Relaxed structures: I-42m Cu2ZnGeS4(001) on P21/m Zn3Mo2O9(001)

2 cells of Cu2ZnGeS4(001) on 1 of Zn3Mo2O9(001), with [110] along [010]; the film is strained by +3.8% and −4.7% in the plane and +0.7% along its normal. The learned potential PET-MAD placed the film on the substrate, for up to three pairs of terminations. DFT then relaxed up to 6 Å on each side of the interface, with the rest of the substrate held and the rest of the film rigid, and the same atoms of each slab alone.

The interface (20 Cu, 10 Ge, 12 Mo, 54 O, 40 S and 28 Zn atoms), relaxed in r2SCAN+rVV10:
164
Lattice="7.0909 0 0 0 7.7214 0 0 0 61.44" pbc="T T F"
O 5.319 0.203 6.854
O 0.253 2.396 7.207
O 3.292 2.394 7.2
O 3.792 5.528 7.205
O 6.844 5.529 7.208
Zn 5.316 2.044 7.386
O 1.771 7.71 7.434
Zn 1.771 5.798 7.547
Mo 5.317 6.35 7.649
Mo 1.773 1.704 7.841
O 5.31 2.271 9.277
O 1.778 5.024 9.305
O 5.315 6.626 9.389
O 1.776 1.819 9.601
Mo 5.319 2.496 11.007
Mo 1.774 5.426 11.016
O 5.325 4.222 11.305
Zn 5.318 6.159 11.285
O 0.344 6.393 11.43
O 3.205 6.393 11.431
Zn 1.773 1.985 11.549
O 3.878 1.727 11.702
O 6.761 1.722 11.694
O 1.773 3.917 11.917
O 5.318 7.024 13.049
Zn 0 0.067 13.095
Zn 3.545 0.067 13.095
O 1.773 0.83 13.141
O 5.318 3.938 14.273
Zn 5.318 5.861 14.616
O 0.341 6.18 14.576
O 3.205 6.18 14.576
O 3.886 1.468 14.741
O 6.751 1.468 14.741
Zn 1.773 1.767 14.851
O 1.773 3.695 15.025
Mo 5.318 2.427 15.182
Mo 1.773 5.428 15.319
O 5.318 5.999 16.552
O 1.773 1.165 16.709
O 5.318 2.796 16.9
O 1.773 5.683 17.056
Mo 5.318 6.253 18.29
Mo 1.773 1.534 18.427
O 5.318 0.266 18.584
Zn 5.318 2.194 18.757
O 0.34 2.492 18.867
O 3.205 2.492 18.867
O 3.886 5.502 19.032
O 6.75 5.502 19.032
Zn 1.773 5.821 18.992
O 1.773 0.023 19.335
O 5.318 3.13 20.467
Zn 0 3.894 20.513
Zn 3.545 3.894 20.513
O 1.773 4.658 20.56
O 5.318 0.044 21.692
Zn 5.318 1.967 22.035
O 0.341 2.286 21.995
O 3.205 2.286 21.995
O 3.886 5.296 22.16
O 6.751 5.296 22.16
Zn 1.773 5.594 22.27
O 1.773 7.522 22.443
Mo 5.318 6.254 22.6
Mo 1.773 1.534 22.737
O 5.293 2.093 23.971
O 1.787 4.981 24.124
O 5.312 6.613 24.317
O 1.782 1.801 24.468
Mo 5.299 2.338 25.706
Mo 1.766 5.332 25.844
O 5.281 4.062 26.027
Zn 5.324 5.985 26.173
O 0.343 6.299 26.276
O 3.201 6.27 26.321
O 6.747 1.607 26.428
Zn 1.793 1.915 26.404
O 3.896 1.563 26.468
O 1.738 3.822 26.733
Zn 7.061 0.091 27.813
O 5.335 6.927 27.844
O 1.762 0.75 27.924
Zn 3.545 7.643 27.873
Cu 2.499 1.882 29.509
Cu 6.127 5.907 29.455
S 2.867 3.932 30.116
S 6.501 3.892 30.104
S 6.607 0.23 30.358
S 3.118 7.594 30.352
Ge 1.151 3.966 31.543
Zn 4.693 3.911 31.553
Ge 4.844 0.073 31.72
Zn 1.293 0.084 31.79
S 1.22 2.144 32.946
S 4.755 1.954 32.954
S 1.231 5.766 32.952
S 4.794 5.899 32.954
Cu 2.987 2.009 34.374
Cu 6.54 2.009 34.364
Cu 3.017 5.865 34.368
Cu 6.553 5.861 34.377
S 2.955 0.077 35.568
S 6.589 0.074 35.565
S 3.044 3.935 35.565
S 6.501 3.938 35.568
Ge 1.225 0.079 36.978
Zn 4.773 0.078 36.991
Zn 1.228 3.938 36.991
Ge 4.771 3.94 36.978
S 1.227 1.936 38.275
S 4.777 2.083 38.274
S 4.773 5.797 38.275
S 1.231 5.944 38.274
Cu 3.001 2.006 39.696
Cu 6.547 2.004 39.697
Cu 3.001 5.865 39.697
Cu 6.546 5.866 39.696
S 3.044 0.074 40.891
S 6.501 0.077 40.895
S 2.955 3.938 40.895
S 6.589 3.935 40.891
Zn 1.228 0.078 42.317
Ge 4.771 0.079 42.304
Ge 1.225 3.94 42.304
Zn 4.773 3.938 42.317
S 4.773 1.936 43.601
S 1.231 2.083 43.601
S 1.227 5.797 43.601
S 4.777 5.944 43.601
Cu 3.001 2.004 45.024
Cu 6.546 2.006 45.022
Cu 3.001 5.866 45.022
Cu 6.547 5.865 45.024
S 2.955 0.077 46.221
S 6.589 0.074 46.217
S 3.044 3.935 46.217
S 6.501 3.938 46.221
Ge 1.225 0.079 47.63
Zn 4.773 0.078 47.643
Zn 1.228 3.938 47.643
Ge 4.771 3.94 47.63
S 1.227 1.936 48.927
S 4.777 2.083 48.927
S 4.773 5.797 48.927
S 1.231 5.944 48.927
Cu 3 2.007 50.347
Cu 6.546 5.868 50.347
Cu 6.548 2.005 50.375
Cu 3.003 5.866 50.375
S 3.021 0.092 51.542
S 6.52 0.061 51.544
S 2.975 3.922 51.544
S 6.566 3.953 51.542
Ge 4.77 0.077 52.935
Ge 1.224 3.938 52.935
Zn 1.227 0.076 53.038
Zn 4.772 3.936 53.038
S 5.033 1.875 54.282
S 0.961 2.139 54.281
S 1.488 5.736 54.282
S 4.507 6 54.281
Cu 2.997 2.005 54.601
Cu 6.543 5.866 54.601

The strained slab of I-42m Cu2ZnGeS4(001) alone (20 Cu, 10 Ge, 40 S and 10 Zn atoms), relaxed in r2SCAN+rVV10:
80
Lattice="7.0909 0 0 0 7.7214 0 0 0 38.4" pbc="T T F"
Cu 2.989 2.006 6.868
Cu 6.535 5.867 6.868
S 6.484 0.25 7.106
S 6.586 3.763 7.106
S 2.938 4.11 7.106
S 3.04 7.623 7.106
Zn 1.216 0.075 8.548
Ge 4.763 0.075 8.537
Ge 1.217 3.936 8.537
Zn 4.762 3.936 8.548
S 4.756 1.928 9.858
S 1.225 2.082 9.859
S 1.211 5.789 9.858
S 4.77 5.942 9.859
Cu 2.991 1.997 11.281
Cu 6.536 2 11.271
Cu 2.991 5.86 11.271
Cu 6.536 5.858 11.282
S 2.946 0.07 12.474
S 6.579 0.067 12.47
S 3.034 3.927 12.47
S 6.491 3.931 12.474
Ge 1.216 0.071 13.883
Zn 4.764 0.07 13.897
Zn 1.218 3.931 13.897
Ge 4.761 3.932 13.883
S 1.217 1.929 15.18
S 4.767 2.076 15.18
S 4.763 5.789 15.18
S 1.221 5.936 15.18
Cu 2.991 1.998 16.601
Cu 6.537 1.997 16.603
Cu 2.991 5.858 16.603
Cu 6.536 5.859 16.601
S 3.034 0.067 17.797
S 6.491 0.07 17.8
S 2.946 3.931 17.8
S 6.579 3.927 17.797
Zn 1.218 0.07 19.223
Ge 4.761 0.071 19.209
Ge 1.216 3.932 19.209
Zn 4.764 3.931 19.223
S 4.763 1.929 20.506
S 1.221 2.076 20.506
S 1.217 5.789 20.506
S 4.767 5.936 20.506
Cu 2.991 1.997 21.929
Cu 6.536 1.998 21.927
Cu 2.991 5.859 21.927
Cu 6.537 5.858 21.929
S 2.946 0.07 23.126
S 6.579 0.067 23.123
S 3.034 3.927 23.123
S 6.491 3.931 23.126
Ge 1.216 0.071 24.536
Zn 4.764 0.07 24.549
Zn 1.218 3.931 24.549
Ge 4.761 3.932 24.536
S 1.217 1.929 25.833
S 4.767 2.076 25.832
S 4.763 5.789 25.833
S 1.221 5.936 25.832
Cu 2.991 2 27.253
Cu 6.538 1.998 27.28
Cu 2.993 5.859 27.28
Cu 6.536 5.861 27.253
S 3.011 0.085 28.448
S 6.511 0.054 28.449
S 2.965 3.914 28.449
S 6.556 3.946 28.448
Ge 4.76 0.07 29.84
Ge 1.215 3.93 29.84
Zn 1.217 0.068 29.944
Zn 4.762 3.929 29.944
S 5.024 1.868 31.188
S 0.952 2.131 31.186
S 1.478 5.729 31.188
S 4.497 5.992 31.186
Cu 2.988 1.998 31.506
Cu 6.533 5.858 31.506

The interface (20 Cu, 10 Ge, 12 Mo, 54 O, 40 S and 28 Zn atoms), relaxed in r2SCAN+rVV10:
164
Lattice="7.0909 0 0 0 7.7214 0 0 0 64" pbc="T T F"
O 1.774 5.267 7.501
O 5.31 1.805 7.563
O 5.32 4.227 9.005
Mo 5.317 2.444 9.12
Mo 1.773 5.644 9.139
O 0.24 6.542 9.545
O 3.308 6.542 9.546
Zn 5.317 5.953 9.715
O 3.802 1.856 9.943
O 6.835 1.854 9.936
O 1.773 4.128 10.076
Zn 1.772 2.271 10.181
Zn 3.556 0.105 11.247
Zn 7.076 0.112 11.245
O 5.318 7.033 11.311
O 1.774 0.823 11.44
O 5.316 3.938 12.508
O 0.345 6.164 12.815
O 3.201 6.163 12.814
Zn 5.317 5.869 12.875
O 3.889 1.473 13
O 6.748 1.477 12.996
Zn 1.773 1.754 13.14
O 1.773 3.695 13.273
Mo 5.318 2.427 13.43
Mo 1.773 5.428 13.567
O 5.318 5.999 14.801
O 1.773 1.165 14.957
O 5.318 2.796 15.148
O 1.773 5.683 15.305
Mo 5.318 6.253 16.538
Mo 1.773 1.534 16.675
O 5.318 0.266 16.832
Zn 5.318 2.194 17.006
O 0.34 2.492 17.116
O 3.205 2.492 17.116
Zn 1.773 5.821 17.241
O 3.886 5.502 17.281
O 6.75 5.502 17.281
O 1.773 0.023 17.584
O 5.318 3.13 18.716
Zn 0 3.894 18.762
Zn 3.545 3.894 18.762
O 1.773 4.658 18.808
O 5.318 0.044 19.94
O 0.341 2.286 20.243
O 3.205 2.286 20.243
Zn 5.318 1.967 20.283
O 3.886 5.296 20.409
O 6.751 5.296 20.409
Zn 1.773 5.594 20.518
O 1.773 7.522 20.692
Mo 5.318 6.254 20.849
Mo 1.773 1.534 20.986
O 5.318 2.105 22.219
O 1.773 4.992 22.376
O 5.318 6.623 22.567
O 1.773 1.789 22.723
Mo 5.318 2.359 23.957
Mo 1.773 5.361 24.094
O 5.318 4.095 24.278
Zn 5.319 6.037 24.375
O 0.348 6.329 24.514
O 3.198 6.324 24.524
O 3.892 1.615 24.706
O 6.744 1.615 24.707
Zn 1.772 1.925 24.652
O 1.77 3.856 25.027
O 5.321 6.962 26.082
O 1.776 0.76 26.223
Zn 0.023 7.669 26.246
Zn 3.535 7.68 26.25
Zn 5.32 5.5 27.317
O 5.337 3.643 27.474
O 0.286 5.888 27.503
O 3.285 5.909 27.554
Zn 1.777 1.781 27.87
O 3.801 1.222 27.976
O 6.858 1.207 27.992
Mo 5.333 2.115 28.387
Mo 1.776 5.318 28.364
O 1.792 3.54 28.526
O 1.71 6.032 29.922
O 5.296 2.478 30.055
Cu 0.502 6.115 31.55
Cu 3.999 2.289 31.623
S 3.825 0.182 32.068
S 0.194 0.467 32.055
S 0.269 4.027 32.11
S 3.713 4.37 32.112
Zn 2.009 0.323 33.507
Ge 5.563 0.301 33.478
Ge 1.994 4.173 33.516
Zn 5.545 4.183 33.532
S 5.55 2.152 34.81
S 2.02 2.317 34.822
S 1.998 6.037 34.824
S 5.565 6.187 34.817
Cu 0.233 2.243 36.229
Cu 3.791 2.241 36.24
Cu 0.237 6.102 36.245
Cu 3.781 6.104 36.229
S 0.282 0.311 37.431
S 3.739 0.314 37.435
S 0.194 4.175 37.435
S 3.828 4.172 37.431
Ge 2.009 0.316 38.844
Ge 5.555 4.177 38.844
Zn 5.557 0.315 38.858
Zn 2.012 4.176 38.858
S 2.011 2.173 40.141
S 5.561 2.32 40.141
S 5.557 6.034 40.141
S 2.015 6.181 40.141
Cu 0.24 2.241 41.564
Cu 3.785 2.243 41.562
Cu 0.239 6.104 41.562
Cu 3.785 6.102 41.564
S 0.194 0.314 42.761
S 3.828 0.311 42.758
S 0.282 4.172 42.758
S 3.739 4.175 42.761
Zn 2.012 0.315 44.184
Ge 5.555 0.316 44.17
Ge 2.009 4.177 44.17
Zn 5.557 4.176 44.184
S 5.557 2.173 45.468
S 2.015 2.32 45.467
S 2.011 6.034 45.468
S 5.561 6.181 45.467
Cu 0.239 2.243 46.888
Cu 3.785 2.241 46.89
Cu 0.24 6.102 46.89
Cu 3.785 6.104 46.888
S 0.282 0.311 48.084
S 3.739 0.314 48.087
S 0.194 4.175 48.087
S 3.828 4.172 48.084
Ge 2.009 0.316 49.497
Zn 5.557 0.315 49.51
Zn 2.012 4.176 49.51
Ge 5.555 4.177 49.497
S 2.011 2.173 50.794
S 5.561 2.32 50.794
S 5.557 6.034 50.794
S 2.015 6.181 50.794
Cu 0.241 2.242 52.241
Cu 3.784 2.244 52.214
Cu 0.239 6.105 52.214
Cu 3.787 6.103 52.241
S 0.214 0.298 53.41
S 3.805 0.33 53.409
S 0.259 4.19 53.409
S 3.759 4.159 53.41
Ge 5.554 0.314 54.802
Ge 2.009 4.175 54.802
Zn 2.011 0.313 54.904
Zn 5.556 4.173 54.904
S 5.817 2.112 56.149
S 1.745 2.376 56.147
S 2.272 5.973 56.149
S 5.291 6.237 56.147
Cu 3.781 2.242 56.467
Cu 0.236 6.103 56.467

The interface (20 Cu, 10 Ge, 12 Mo, 54 O, 40 S and 28 Zn atoms), relaxed in r2SCAN+rVV10:
164
Lattice="7.0909 0 0 0 7.7214 0 0 0 61.44" pbc="T T F"
O 5.316 3.381 6.887
Zn 3.543 3.959 7.044
Zn 7.089 3.959 7.045
O 1.771 4.559 6.963
O 5.312 0.161 8.014
Zn 5.316 2.074 8.318
O 0.332 2.291 8.317
O 3.212 2.291 8.319
O 3.875 5.458 8.529
O 6.758 5.463 8.524
Zn 1.77 5.648 8.566
O 1.772 7.57 8.721
Mo 5.315 6.405 8.957
Mo 1.772 1.564 9.059
O 5.317 2.199 10.284
O 1.774 5.049 10.446
O 5.317 6.798 10.667
O 1.771 1.802 10.793
Mo 5.318 2.426 12.019
Mo 1.773 5.428 12.156
O 5.318 4.16 12.313
Zn 5.318 6.088 12.487
O 0.34 6.386 12.596
O 3.205 6.386 12.596
Zn 1.773 1.994 12.722
O 3.886 1.674 12.761
O 6.75 1.674 12.761
O 1.773 3.917 13.065
Zn 0 0.067 14.243
Zn 3.545 0.067 14.243
O 5.318 7.024 14.197
O 1.773 0.83 14.289
O 5.318 3.938 15.421
O 0.341 6.18 15.724
O 3.205 6.18 15.724
Zn 5.318 5.861 15.764
O 3.886 1.468 15.889
O 6.751 1.468 15.889
Zn 1.773 1.767 15.999
O 1.773 3.695 16.173
Mo 5.318 2.427 16.33
Mo 1.773 5.428 16.466
O 5.318 5.999 17.7
O 1.773 1.165 17.856
O 5.318 2.796 18.048
O 1.773 5.683 18.204
Mo 5.318 6.253 19.438
Mo 1.773 1.534 19.574
O 5.318 0.266 19.731
Zn 5.318 2.194 19.905
O 0.34 2.492 20.015
O 3.205 2.492 20.015
Zn 1.773 5.821 20.14
O 3.886 5.502 20.18
O 6.75 5.502 20.18
O 1.773 0.023 20.483
O 5.318 3.13 21.615
Zn 0 3.894 21.661
Zn 3.545 3.894 21.661
O 1.773 4.658 21.707
O 5.318 0.044 22.84
O 0.352 2.281 23.096
Zn 5.322 1.968 23.198
O 3.226 2.324 23.222
O 3.914 5.293 23.269
O 6.768 5.302 23.323
Zn 1.786 5.615 23.386
O 1.813 7.54 23.509
Mo 5.326 6.254 23.744
Mo 1.766 1.533 23.867
O 5.424 2.053 25.162
O 1.888 5.094 25.239
O 5.291 6.609 25.461
O 1.651 1.71 25.607
Mo 5.331 2.272 26.896
Mo 1.818 5.415 26.958
O 5.4 4.002 27.183
Zn 5.38 5.964 27.33
O 0.329 6.309 27.308
O 3.783 1.621 27.464
Zn 1.747 1.836 27.548
O 3.337 6.199 27.46
O 6.758 1.45 27.702
O 1.684 3.801 27.727
Cu 5.799 0.511 29.287
Cu 1.774 4.223 29.729
S 5.45 6.226 30.066
S 1.846 2.103 30.234
S 5.34 2.517 30.237
S 1.811 6.326 30.2
Ge 3.633 2.293 31.599
Ge 0.07 6.228 31.564
Zn 3.65 6.192 31.568
Zn 0.026 2.349 31.673
S 0.048 0.331 32.925
S 3.633 0.451 32.911
S 3.588 4.182 32.878
S 0.045 4.385 32.905
Cu 1.845 0.411 34.314
Cu 5.382 0.41 34.348
Cu 1.833 4.273 34.314
Cu 5.354 4.271 34.315
S 1.783 2.342 35.52
S 5.416 2.339 35.517
S 1.871 6.2 35.517
S 5.328 6.203 35.52
Ge 0.053 2.344 36.929
Zn 3.601 2.343 36.943
Zn 0.055 6.204 36.943
Ge 3.598 6.205 36.929
S 3.6 0.34 38.226
S 0.059 0.487 38.226
S 0.055 4.201 38.226
S 3.604 4.348 38.226
Cu 1.829 0.409 39.649
Cu 5.374 0.41 39.647
Cu 1.828 4.271 39.647
Cu 5.374 4.269 39.649
S 1.871 2.339 40.843
S 5.328 2.342 40.846
S 1.783 6.203 40.846
S 5.416 6.2 40.843
Zn 0.055 2.343 42.269
Ge 3.598 2.344 42.255
Ge 0.053 6.205 42.255
Zn 3.601 6.204 42.269
S 0.055 0.34 43.553
S 3.604 0.487 43.552
S 3.6 4.201 43.553
S 0.059 4.348 43.552
Cu 1.828 0.41 44.973
Cu 5.374 0.409 44.975
Cu 1.829 4.269 44.975
Cu 5.374 4.271 44.973
S 1.783 2.342 46.172
S 5.416 2.339 46.169
S 1.871 6.2 46.169
S 5.328 6.203 46.172
Ge 0.053 2.344 47.582
Zn 3.601 2.343 47.595
Zn 0.055 6.204 47.595
Ge 3.598 6.205 47.582
S 3.6 0.34 48.879
S 0.059 0.487 48.879
S 0.055 4.201 48.879
S 3.604 4.348 48.879
Cu 1.83 0.41 50.326
Cu 5.373 0.412 50.299
Cu 1.828 4.272 50.299
Cu 5.375 4.27 50.326
S 5.348 2.326 51.495
S 1.848 2.358 51.494
S 1.802 6.187 51.495
S 5.393 6.218 51.494
Ge 3.597 2.342 52.887
Ge 0.052 6.203 52.887
Zn 0.054 2.341 52.99
Zn 3.599 6.202 52.99
S 0.315 0.28 54.234
S 3.334 0.543 54.232
S 3.86 4.14 54.234
S 6.879 4.404 54.232
Cu 5.37 0.409 54.553
Cu 1.825 4.27 54.553
